Relaxed point defects in ZnAlSAs (Pmn21)

Each is one defect in a periodic cell, named by the atoms that it adds and removes. Nearby atoms may have rearranged, and its site needn't be the most stable one. Unless it was free, the lattice is the bulk crystal's, which may come from another functional.

Al in place of one S atom (Al13As12S11Zn12, charge +1), relaxed in r2SCAN+rVV10:
48
Lattice="0 7.7728 -5.5073 0 7.7728 5.5073 11.7661 0 0" pbc="T T T"
S 1.893 8.594 -4.197
S 5.899 8.72 -4.076
S 9.71 8.826 -4.032
Al 1.984 10.513 -2.917
Al 5.851 10.662 -2.844
Zn 1.965 6.757 -2.694
Zn 5.909 6.806 -2.675
Zn 9.856 6.837 -2.746
Al 9.79 10.73 -2.746
As 0.013 2.977 -1.509
As 7.958 2.996 -1.485
As 0.055 10.43 -1.47
As 3.997 2.812 -1.384
As 3.896 10.573 -1.419
As 7.8 10.729 -1.427
S 0.014 6.815 -1.345
S 3.928 6.834 -1.333
S 7.906 6.869 -1.347
Al 0.49 12.376 -0.19
Al 0.022 4.93 -0.059
Al 3.943 4.879 -0.109
Al 7.881 4.965 -0.05
Al 4.051 12.592 -0.058
Al 7.88 12.771 -0.137
Zn 7.819 1.103 0.02
Zn 7.786 8.81 -0.004
Zn 3.946 0.918 0.077
Zn 11.581 1.262 0.113
Zn 0.091 8.648 0.138
Zn 3.851 8.707 0.127
As 10.04 12.896 1.026
As 1.987 4.808 1.317
As 5.886 4.91 1.308
S 9.773 8.851 1.322
As 9.858 5.016 1.433
S 5.873 8.727 1.416
As 5.996 12.687 1.357
As 2.171 12.551 1.452
S 1.928 8.498 1.596
Al 9.874 10.815 2.518
Zn 9.41 7.061 2.711
Al 2.053 10.494 2.725
Al 5.935 10.66 2.684
Zn 5.724 6.8 2.762
Zn 1.845 6.355 3.157
S 3.898 6.755 4.235
S 7.621 6.951 4.165
Al 11.265 6.751 4.365

Al in place of one S atom (Al13As12S11Zn12, charge +3), relaxed in r2SCAN+rVV10:
48
Lattice="0 7.7728 -5.5073 0 7.7728 5.5073 11.7661 0 0" pbc="T T T"
S 1.975 8.683 -4.062
S 5.882 8.731 -4.058
S 9.79 8.682 -4.063
Al 2.034 10.571 -2.781
Al 9.724 10.567 -2.777
Al 5.88 10.665 -2.831
Zn 5.886 6.835 -2.66
Zn 1.979 6.789 -2.638
Zn 9.789 6.789 -2.639
As 0.001 2.852 -1.473
As 3.921 2.918 -1.386
As 7.851 2.914 -1.381
As 11.761 10.634 -1.431
As 3.954 10.683 -1.386
As 7.804 10.681 -1.384
S 0.001 6.876 -1.314
S 3.92 6.893 -1.293
S 7.851 6.888 -1.289
Al 0.004 4.9 -0.193
Al 4.013 4.957 -0.105
Al 7.759 4.954 -0.101
Al 3.957 12.697 -0.052
Al 7.815 12.697 -0.053
Zn 3.95 1.045 0.097
Zn 7.812 1.038 0.097
Zn 0.01 8.708 0.142
Zn 3.978 8.799 0.087
Zn 7.793 8.795 0.088
Al 0.004 12.637 0.057
Zn 0 1.332 0.329
As 9.837 4.85 1.338
As 1.938 4.854 1.333
As 1.998 12.717 1.349
As 9.776 12.716 1.347
As 5.884 4.959 1.396
S 1.974 8.745 1.429
S 9.803 8.748 1.423
As 5.886 12.724 1.375
S 5.886 8.751 1.48
Zn 2.294 6.857 2.69
Zn 9.456 6.859 2.671
Al 2.001 10.686 2.69
Al 5.886 10.704 2.706
Al 9.769 10.686 2.689
Zn 5.876 6.861 2.855
Al 0.006 5.333 2.982
S 3.953 6.884 4.24
S 7.809 6.883 4.233

Al in place of one S atom (Al13As12S11Zn12, charge +5), loosely relaxed in r2SCAN+rVV10:
48
Lattice="0 7.7728 -5.5073 0 7.7728 5.5073 11.7661 0 0" pbc="T T T"
S 1.977 8.697 -4.068
S 5.884 8.745 -4.052
S 9.789 8.694 -4.068
Al 5.882 10.682 -2.854
Al 2.126 10.547 -2.776
Al 9.64 10.544 -2.776
Zn 5.887 6.87 -2.66
Zn 1.993 6.834 -2.627
Zn 9.776 6.832 -2.624
As -0.001 2.853 -1.482
As 7.819 2.913 -1.354
As -0.001 10.606 -1.429
As 3.993 10.7 -1.37
As 7.771 10.7 -1.371
As 3.945 2.914 -1.347
S 0.002 6.915 -1.338
S 3.924 6.924 -1.296
S 7.847 6.925 -1.293
Al 0.002 4.927 -0.259
Al 4.111 4.984 -0.161
Al 7.657 4.981 -0.165
Al 3.982 12.712 -0.064
Al 7.785 12.71 -0.062
Zn 3.963 1.043 0.124
Zn 7.803 1.044 0.12
Zn 4.004 8.813 0.082
Zn 7.759 8.815 0.083
Zn 0.007 8.564 0.262
Zn 0 1.39 0.361
Al -0.001 12.315 0.35
As 1.964 4.885 1.313
As 9.802 4.878 1.31
As 5.886 5.01 1.433
S 1.995 8.793 1.415
S 9.776 8.786 1.41
As 2.048 12.748 1.378
As 9.718 12.747 1.38
As 5.881 12.754 1.391
S 5.883 8.769 1.49
Zn 2.474 6.905 2.579
Zn 9.299 6.9 2.579
Al 11.764 4.799 2.674
Al 2.037 10.707 2.726
Al 5.881 10.727 2.686
Al 9.731 10.7 2.72
Zn 5.89 6.915 2.893
S 3.968 6.908 4.253
S 7.809 6.905 4.254

Al in place of one S atom (Al13As12S11Zn12, charge -1), relaxed in r2SCAN+rVV10:
48
Lattice="0 7.7728 -5.5073 0 7.7728 5.5073 11.7661 0 0" pbc="T T T"
Zn 11.727 8.177 -4.865
S 5.883 8.735 -4.097
S 2.049 8.728 -3.922
S 9.698 8.776 -3.89
Al 5.873 10.704 -2.889
Al 1.956 10.738 -2.805
Al 9.808 10.79 -2.783
Zn 5.882 6.812 -2.718
Zn 2.005 6.753 -2.612
Zn 9.762 6.766 -2.622
As 3.918 2.826 -1.48
As 7.874 2.855 -1.49
As 7.797 10.758 -1.459
As 0.003 2.522 -1.446
As 3.95 10.72 -1.449
As 0.01 10.939 -1.382
S 0.002 6.792 -1.311
S 3.97 6.843 -1.327
S 7.796 6.85 -1.33
Al 3.936 4.86 -0.16
Al 11.765 4.753 -0.106
Al 7.832 4.873 -0.148
Al 3.952 12.695 -0.053
Al 7.858 12.738 -0.07
Zn 3.906 0.959 0.044
Zn 7.87 0.998 0.045
Zn 3.955 8.809 -0.016
Zn 7.761 8.836 -0.049
Zn 0.015 8.882 -0.038
Al 0.08 13.176 -0.048
As 1.998 4.887 1.237
S 9.722 8.778 1.192
As 5.877 4.914 1.255
As 9.773 4.938 1.252
S 2.011 8.704 1.269
As 5.911 12.679 1.349
As 9.85 12.722 1.327
S 5.872 8.704 1.385
As 1.986 12.678 1.374
Al 1.949 10.563 2.605
Al 5.893 10.624 2.644
Al 9.837 10.601 2.574
Zn 9.733 6.891 2.734
Zn 1.955 6.731 2.832
Zn 5.87 6.772 2.79
Al 11.717 7.55 3.837
S 3.979 6.818 4.169
S 7.768 6.869 4.154

Al in place of one S atom (Al13As12S11Zn12, charge -3), loosely relaxed in r2SCAN+rVV10:
48
Lattice="0 7.7728 -5.5073 0 7.7728 5.5073 11.7661 0 0" pbc="T T T"
Zn 0.01 8.291 -5.016
S 5.881 8.748 -4.081
S 2.083 8.746 -3.926
S 9.694 8.756 -3.935
Al 5.883 10.713 -2.868
Al 1.929 10.738 -2.819
Al 9.838 10.744 -2.819
Zn 1.981 6.733 -2.677
Zn 9.785 6.741 -2.685
Zn 5.884 6.812 -2.7
As 3.9 2.848 -1.485
As 7.857 2.859 -1.483
As 3.941 10.757 -1.463
As 7.826 10.764 -1.463
As 11.754 2.71 -1.366
As 0.001 10.789 -1.384
S 3.955 6.849 -1.332
S 7.814 6.862 -1.333
S 11.763 6.916 -1.346
Al 0.012 13.172 -0.369
Al 11.754 4.888 -0.222
Al 3.912 4.87 -0.142
Al 7.849 4.882 -0.145
Zn 3.887 0.991 0.046
Zn 3.909 8.85 -0.016
Zn 11.763 8.849 0.027
Zn 7.86 8.859 -0.01
Al 3.907 12.701 -0.014
Al 7.862 12.721 -0.026
Zn 7.879 1.006 0.054
As 1.964 4.9 1.225
As 9.791 4.912 1.232
As 5.881 4.916 1.251
S 2.03 8.733 1.3
S 9.736 8.744 1.308
As 1.889 12.67 1.304
As 9.88 12.685 1.289
S 5.883 8.71 1.366
As 5.889 12.671 1.366
Al 1.893 10.608 2.617
Al 9.861 10.629 2.612
Al 5.88 10.613 2.657
Zn 5.878 6.778 2.784
Zn 1.938 6.552 2.993
Zn 9.828 6.568 2.995
Al 0.006 7.556 3.805
S 4.012 6.825 4.199
S 7.748 6.855 4.196

Al in place of one S atom (Al13As12S11Zn12, charge +4, atomic moments summing to 0.4 μB), relaxed in r2SCAN+rVV10:
48
Lattice="0 7.7728 -5.5073 0 7.7728 5.5073 11.7661 0 0" pbc="T T T"
S 1.975 8.691 -4.071
S 5.883 8.737 -4.052
S 9.79 8.688 -4.071
Al 2.08 10.559 -2.783
Al 9.681 10.556 -2.783
Al 5.881 10.673 -2.841
Zn 5.885 6.848 -2.659
Zn 1.984 6.817 -2.634
Zn 9.785 6.815 -2.632
As 0 2.856 -1.476
As 3.931 2.918 -1.368
As 7.837 2.918 -1.367
As 11.763 10.597 -1.446
As 3.971 10.692 -1.377
As 7.79 10.69 -1.377
S 0.002 6.894 -1.324
S 3.919 6.906 -1.293
S 7.851 6.904 -1.291
Al 0.003 4.914 -0.215
Al 4.054 4.97 -0.124
Al 7.718 4.968 -0.124
Al 3.97 12.707 -0.06
Al 7.799 12.705 -0.06
Zn 3.959 1.047 0.11
Zn 7.806 1.046 0.109
Zn 3.991 8.805 0.083
Zn 7.776 8.804 0.085
Zn 0.007 8.645 0.195
Al 0 12.462 0.185
Zn 11.765 1.359 0.34
As 1.941 4.863 1.33
As 9.83 4.859 1.331
As 5.885 4.982 1.414
S 1.983 8.772 1.419
S 9.791 8.769 1.416
As 2.022 12.736 1.361
As 5.884 12.738 1.381
As 9.746 12.734 1.363
S 5.884 8.761 1.487
Zn 2.396 6.876 2.615
Zn 9.373 6.875 2.613
Al 2.016 10.698 2.707
Al 5.885 10.717 2.697
Al 9.752 10.694 2.704
Al 0.002 5.078 2.891
Zn 5.884 6.885 2.875
S 3.959 6.899 4.244
S 7.811 6.898 4.243

Al in place of one S atom (Al13As12S11Zn12, charge -2, atomic moments summing to 0.4 μB), loosely relaxed in r2SCAN+rVV10:
48
Lattice="0 7.7728 -5.5073 0 7.7728 5.5073 11.7661 0 0" pbc="T T T"
Zn 11.752 8.213 -4.926
S 5.884 8.743 -4.087
S 2.07 8.74 -3.921
S 9.694 8.776 -3.913
Al 5.877 10.711 -2.879
Al 1.944 10.742 -2.81
Al 9.824 10.775 -2.799
Zn 5.882 6.811 -2.71
Zn 9.77 6.767 -2.655
Zn 1.997 6.746 -2.642
As 3.909 2.837 -1.485
As 7.863 2.857 -1.485
As 3.946 10.736 -1.452
As 7.811 10.763 -1.462
As 11.76 2.6 -1.389
As 0.006 10.852 -1.379
S 3.964 6.843 -1.326
S 11.764 6.844 -1.333
S 7.805 6.852 -1.332
Al 11.758 4.8 -0.177
Al 0.045 13.127 -0.161
Al 3.922 4.86 -0.147
Al 7.841 4.874 -0.141
Al 7.86 12.734 -0.054
Zn 3.899 0.977 0.047
Zn 0.007 8.846 -0.029
Zn 3.94 8.823 -0.016
Zn 7.806 8.843 -0.039
Al 3.931 12.702 -0.039
Zn 7.874 1.002 0.05
As 1.977 4.899 1.232
As 9.784 4.936 1.244
S 9.726 8.769 1.246
As 5.878 4.918 1.255
S 2.021 8.719 1.279
As 1.948 12.669 1.35
As 9.851 12.701 1.322
S 5.882 8.71 1.373
As 5.899 12.678 1.353
Al 1.911 10.58 2.623
Al 5.887 10.623 2.648
Al 9.855 10.616 2.61
Zn 5.875 6.778 2.79
Zn 9.754 6.827 2.79
Zn 1.973 6.717 2.854
Al 11.744 7.459 3.867
S 3.997 6.827 4.181
S 7.76 6.866 4.169

Al in place of one Zn atom (Al25As24S24Zn23, charge +1), relaxed in r2SCAN+rVV10:
96
Lattice="0 7.7728 -11.0146 0 -7.7728 -11.0146 -11.7661 7.7728 0" pbc="T T T"
S -1.898 0.934 -20.628
Al -5.879 2.876 -19.349
Al -1.949 2.909 -19.34
Zn -9.82 6.751 -19.188
As -7.842 2.872 -17.945
As -3.913 2.864 -17.948
As 0 2.877 -17.932
S 0 -0.927 -17.83
S -7.86 6.843 -17.844
Al 0 -2.881 -16.592
Al -7.85 4.893 -16.597
Al -3.919 4.899 -16.603
Zn -3.917 0.985 -16.445
Zn -0.001 0.991 -16.435
Zn -7.852 8.757 -16.443
As -1.955 -2.876 -15.179
As -9.811 4.894 -15.178
As -5.883 4.898 -15.2
As -1.961 4.898 -15.183
S -5.88 0.93 -15.089
S -1.96 0.933 -15.082
S -9.809 8.704 -15.08
S -5.886 8.703 -15.091
Al -9.784 2.866 -13.852
Al -5.879 2.876 -13.854
Al -1.965 2.874 -13.838
Al -9.802 10.645 -13.838
Zn -5.877 -0.989 -13.705
Zn -1.964 -0.983 -13.692
Zn -9.802 6.787 -13.69
Zn -5.892 6.785 -13.707
Zn -2.007 6.798 -13.719
As -0.002 -4.897 -12.428
As -7.839 2.884 -12.438
As -3.927 2.873 -12.437
As -0.001 2.877 -12.437
As -7.839 10.644 -12.437
S -7.839 -0.937 -12.333
S -3.927 -0.931 -12.334
S 0 -0.93 -12.334
S -7.841 6.842 -12.332
S -3.929 6.838 -12.333
Al -3.929 -2.868 -11.089
Al -0.001 -2.847 -11.065
Al -7.836 4.905 -11.089
Al -3.932 4.891 -11.091
Al 0 4.871 -11.062
Al -7.835 12.662 -11.091
Zn -7.813 0.985 -10.979
Zn -3.952 8.76 -10.978
Al 0.001 -6.809 -10.946
Zn -3.934 0.986 -10.943
Zn 0 0.99 -10.934
Zn -7.833 8.759 -10.939
As -5.883 -2.876 -9.678
As -1.967 -2.862 -9.683
As -9.799 4.913 -9.683
As -5.884 4.897 -9.677
As -1.969 4.893 -9.685
As -9.797 12.665 -9.684
S -9.865 0.936 -9.615
S -5.9 0.927 -9.575
S -1.969 0.933 -9.585
S -9.798 8.705 -9.584
S -5.865 8.701 -9.573
Al -9.818 2.911 -8.326
Al -5.889 2.875 -8.336
Al -1.964 2.867 -8.333
Al -9.803 10.639 -8.332
Zn -5.888 -0.993 -8.183
Zn -1.961 -0.973 -8.184
Zn -1.946 6.749 -8.171
Zn -9.805 6.799 -8.181
Zn -5.878 6.78 -8.182
As -7.854 2.863 -6.934
As -3.925 2.875 -6.933
As 0 2.879 -6.931
S -3.923 -0.931 -6.83
S 0 -0.934 -6.823
S -7.843 6.842 -6.827
S -3.907 6.842 -6.828
Al -0.001 -2.867 -5.573
Al -7.848 4.898 -5.588
Al -3.918 4.893 -5.582
Zn -3.935 0.987 -5.446
Zn 0 0.988 -5.446
Zn -7.834 8.759 -5.438
As -9.807 4.895 -4.17
As -5.885 4.896 -4.184
S -1.963 0.934 -4.081
S -9.806 8.705 -4.078
Al -5.887 2.874 -2.838
Al -1.983 2.867 -2.84
Zn -9.759 6.791 -2.705
As -3.925 2.884 -1.423
S 0 -0.896 -1.291

S in place of one As atom (Al24As23S25Zn24, charge +1), relaxed in r2SCAN+rVV10:
96
Lattice="0 7.7728 -11.0146 0 -7.7728 -11.0146 -11.7661 7.7728 0" pbc="T T T"
S -1.92 0.951 -20.563
Al -5.857 2.877 -19.367
Al -1.952 2.892 -19.352
Zn -9.784 6.775 -19.204
S 0.001 -0.905 -17.859
As -7.815 2.873 -17.949
As -3.886 2.876 -17.935
S -7.834 6.844 -17.842
Al 0 -2.876 -16.603
Al -7.837 4.896 -16.603
Al -3.936 4.911 -16.604
Zn -3.942 0.977 -16.455
Zn -0.001 0.941 -16.433
Zn -7.826 8.75 -16.449
As -1.963 -2.874 -15.207
As -9.805 4.902 -15.205
As -5.883 4.897 -15.186
As -1.958 4.873 -15.218
S -5.877 0.928 -15.078
S -1.95 0.956 -15.116
S -9.819 8.73 -15.115
S -5.888 8.701 -15.079
Al -9.807 2.877 -13.859
Al -5.885 2.874 -13.84
Al -1.962 2.877 -13.828
Al -9.805 10.65 -13.827
Zn -5.882 -0.994 -13.687
Zn -1.95 -0.99 -13.717
Zn -9.817 6.789 -13.714
Zn -5.882 6.782 -13.685
Zn -1.944 6.785 -13.724
As -0.001 -4.895 -12.455
As -7.855 2.874 -12.442
As -3.926 2.873 -12.434
As -0.001 2.871 -12.43
As -7.841 10.642 -12.432
S -7.866 -0.933 -12.345
S -3.904 -0.936 -12.336
S -0.001 -0.923 -12.34
S -7.861 6.84 -12.334
S -3.899 6.843 -12.343
Al -3.911 -2.883 -11.09
Al 0 -2.873 -11.115
Al -7.857 4.891 -11.092
Al -3.922 4.901 -11.094
Al 0 4.898 -11.088
Al -7.845 12.672 -11.094
Zn 0.001 -6.787 -10.976
Zn -7.868 0.99 -10.95
Zn -3.93 0.983 -10.946
Zn -0.001 0.986 -10.933
Zn -7.838 8.757 -10.936
Zn -3.898 8.764 -10.942
As -5.875 -2.871 -9.694
As -1.935 -2.873 -9.67
As -9.832 4.899 -9.669
As -5.893 4.902 -9.695
As -1.964 4.897 -9.685
As -9.803 12.671 -9.684
S -5.902 0.933 -9.594
S -1.968 0.935 -9.578
S -9.802 8.708 -9.575
S -5.865 8.706 -9.588
S -9.844 0.951 -9.55
Al -5.912 2.876 -8.357
Al -9.813 2.89 -8.336
Al -1.976 2.878 -8.333
Al -9.791 10.651 -8.332
Zn -5.884 -0.981 -8.204
Zn -1.979 -0.971 -8.188
Zn -9.785 6.801 -8.188
Zn -5.885 6.79 -8.202
Zn -1.979 6.772 -8.191
S 0 -4.872 -6.946
As -7.878 2.875 -6.919
As -3.954 2.873 -6.939
As -0.001 2.872 -6.941
S 0.001 -0.96 -6.844
S -3.931 -0.925 -6.83
S -7.836 6.85 -6.827
S -3.931 6.842 -6.829
Al -0.001 -2.867 -5.582
Al -7.831 4.91 -5.589
Al -3.931 4.895 -5.59
Zn -3.935 0.993 -5.438
Zn -0.001 0.983 -5.446
Zn -7.832 8.767 -5.43
As -9.808 4.872 -4.203
As -5.884 4.894 -4.172
S -1.964 0.93 -4.09
S -9.805 8.705 -4.089
Al -5.881 2.872 -2.824
Al -1.962 2.875 -2.846
Zn -9.82 6.783 -2.711
As -3.911 2.873 -1.425
S -11.764 6.834 -1.329

As in place of one S atom (Al24As25S23Zn24, charge -1), relaxed in r2SCAN+rVV10:
96
Lattice="0 7.7728 -11.0146 0 -7.7728 -11.0146 -11.7661 7.7728 0" pbc="T T T"
S -1.964 0.938 -20.6
Al -1.955 2.891 -19.354
Al -5.886 2.878 -19.344
Zn -9.821 6.785 -19.207
As -7.852 2.869 -17.943
As -3.92 2.882 -17.946
As -0.002 2.852 -17.939
S -0.003 -0.928 -17.836
S -7.871 6.841 -17.837
Al -0.001 -2.872 -16.608
Al -7.853 4.894 -16.599
Al -3.916 4.91 -16.6
Zn -3.916 0.994 -16.456
Zn -0.002 0.984 -16.452
Zn -7.857 8.765 -16.449
As -1.959 -2.877 -15.188
As -9.809 4.898 -15.187
As -5.887 4.896 -15.2
As -1.973 4.87 -15.172
S -5.88 0.93 -15.097
S -1.962 0.928 -15.078
S -9.811 8.698 -15.075
S -5.892 8.705 -15.094
Al -5.883 2.875 -13.857
Al -9.8 2.882 -13.827
Al -1.974 2.871 -13.828
Al -9.795 10.642 -13.829
Zn -5.886 -0.989 -13.707
Zn -1.965 -0.992 -13.691
Zn -9.807 6.78 -13.684
Zn -5.884 6.784 -13.703
Zn -1.96 6.783 -13.717
As -0.003 -4.892 -12.43
As -7.829 2.873 -12.439
As -3.939 2.874 -12.435
As -0.001 2.871 -12.435
As -7.83 10.643 -12.434
S -7.843 -0.931 -12.333
S -3.934 -0.936 -12.332
S -0.004 -0.928 -12.325
S -7.835 6.84 -12.329
S -3.925 6.841 -12.335
S -0.003 6.84 -12.336
Al -3.93 -2.886 -11.091
Al -0.001 -2.873 -11.071
Al -7.838 4.887 -11.093
Al -3.922 4.897 -11.091
Al -0.001 4.896 -11.094
Al -7.847 12.668 -11.092
Zn 0 -6.785 -10.946
Zn -7.846 0.989 -10.941
Zn -3.94 0.991 -10.948
Zn -0.001 0.992 -10.926
Zn -7.826 8.764 -10.94
Zn -3.924 8.763 -10.946
As -5.892 -2.875 -9.681
As -1.982 -2.867 -9.694
As -9.785 4.902 -9.696
As -5.878 4.898 -9.681
As -1.961 4.893 -9.687
As -9.806 12.668 -9.685
S -9.805 0.934 -9.581
S -5.893 0.93 -9.569
S -1.992 0.951 -9.613
S -9.778 8.723 -9.609
S -5.872 8.702 -9.568
Al -9.814 2.889 -8.339
Al -5.884 2.878 -8.33
Al -1.953 2.865 -8.338
Al -9.817 10.638 -8.337
Zn -5.906 -0.993 -8.179
Zn -1.949 -0.97 -8.179
Zn -9.82 6.798 -8.178
Zn -5.864 6.779 -8.177
Zn -1.944 6.787 -8.203
As -7.849 2.879 -6.929
As -3.918 2.871 -6.93
As -0.002 2.894 -6.92
S -3.965 -0.931 -6.834
As -0.002 -0.892 -6.839
S -7.803 6.842 -6.831
S -3.895 6.842 -6.827
Al -0.002 -2.887 -5.572
Al -7.855 4.909 -5.585
Al -3.915 4.896 -5.586
Zn -3.917 0.976 -5.438
Zn -0.003 0.985 -5.421
Zn -7.859 8.747 -5.433
As -9.797 4.872 -4.155
As -5.882 4.897 -4.188
S -1.985 0.956 -4.044
S -9.79 8.73 -4.04
Al -5.886 2.878 -2.843
Al -1.97 2.88 -2.814
Zn -9.808 6.784 -2.694
As -3.94 2.876 -1.426

Zn in place of one Al atom (Al23As24S24Zn25, charge -1), relaxed in r2SCAN+rVV10:
96
Lattice="0 7.7728 -11.0146 0 -7.7728 -11.0146 -11.7661 7.7728 0" pbc="T T T"
S -1.958 0.938 -20.595
Al -5.886 2.88 -19.355
Al -1.97 2.903 -19.365
Zn -9.807 6.793 -19.202
As -0.001 2.873 -17.956
As -7.844 2.874 -17.944
As -3.929 2.87 -17.945
S -0.001 -0.934 -17.838
S -7.845 6.84 -17.835
Al 0 -2.877 -16.586
Al -7.849 4.894 -16.592
Al -3.926 4.895 -16.603
Zn -3.931 0.989 -16.455
Zn 0.001 0.997 -16.456
Zn -7.836 8.764 -16.445
As -1.963 -2.876 -15.184
As -9.803 4.894 -15.183
As -5.882 4.894 -15.189
As -1.961 4.896 -15.2
S -5.88 0.928 -15.077
S -1.97 0.94 -15.102
S -9.798 8.71 -15.097
S -5.883 8.702 -15.077
Al -1.962 2.875 -13.851
Al -9.805 10.648 -13.851
Al -9.827 2.862 -13.835
Al -5.888 2.875 -13.836
Zn -5.877 -0.996 -13.687
Zn -1.925 -0.977 -13.688
Zn -9.839 6.79 -13.684
Zn -5.888 6.778 -13.688
Zn -1.955 6.786 -13.708
As -0.002 -4.903 -12.447
S 0 -0.89 -12.365
As -7.849 2.88 -12.437
As -3.92 2.874 -12.438
As 0 2.882 -12.446
As -7.847 10.645 -12.436
S -7.849 -0.933 -12.332
S -3.919 -0.935 -12.334
S -7.845 6.837 -12.333
S -3.914 6.84 -12.336
S 0 6.829 -12.338
Al -3.907 -2.874 -11.066
Zn 0 -2.888 -11.105
Al -7.86 4.897 -11.067
Al -3.91 4.897 -11.091
Al 0 4.895 -11.098
Al -7.857 12.668 -11.09
Zn -11.763 1.001 -10.973
Zn -0.002 0.969 -10.976
Zn -7.851 0.996 -10.941
Zn -3.916 0.981 -10.943
Zn -7.852 8.752 -10.941
Zn -3.915 8.77 -10.946
As -5.898 -2.876 -9.692
As -1.955 -2.877 -9.693
As -9.811 4.894 -9.692
As -5.869 4.897 -9.693
As -1.953 4.897 -9.68
As -9.813 12.67 -9.677
S -9.807 0.934 -9.575
S -5.884 0.933 -9.58
S -1.959 0.931 -9.578
S -9.811 8.703 -9.579
S -5.882 8.706 -9.581
Al -9.796 2.902 -8.349
Al -5.882 2.881 -8.339
Al -1.958 2.869 -8.339
Al -9.806 10.64 -8.338
Zn -5.89 -0.992 -8.193
Zn -1.978 -1.019 -8.202
Zn -9.794 6.753 -8.202
Zn -5.88 6.781 -8.194
Zn -1.955 6.795 -8.196
As -7.837 2.869 -6.928
As -3.922 2.877 -6.932
As 0.001 2.876 -6.927
S -3.942 -0.928 -6.82
S -0.002 -0.933 -6.832
S -7.828 6.845 -6.818
S -3.92 6.838 -6.827
Al 0 -2.878 -5.597
Al -7.841 4.895 -5.588
Al -3.917 4.896 -5.577
Zn -3.934 0.988 -5.439
Zn 0.001 0.976 -5.442
Zn -7.834 8.759 -5.432
As -9.805 4.898 -4.184
As -5.885 4.894 -4.175
S -1.973 0.925 -4.091
S -9.795 8.697 -4.087
Al -5.878 2.875 -2.82
Al -1.941 2.862 -2.824
Zn -9.808 6.786 -2.686
As -3.916 2.883 -1.423
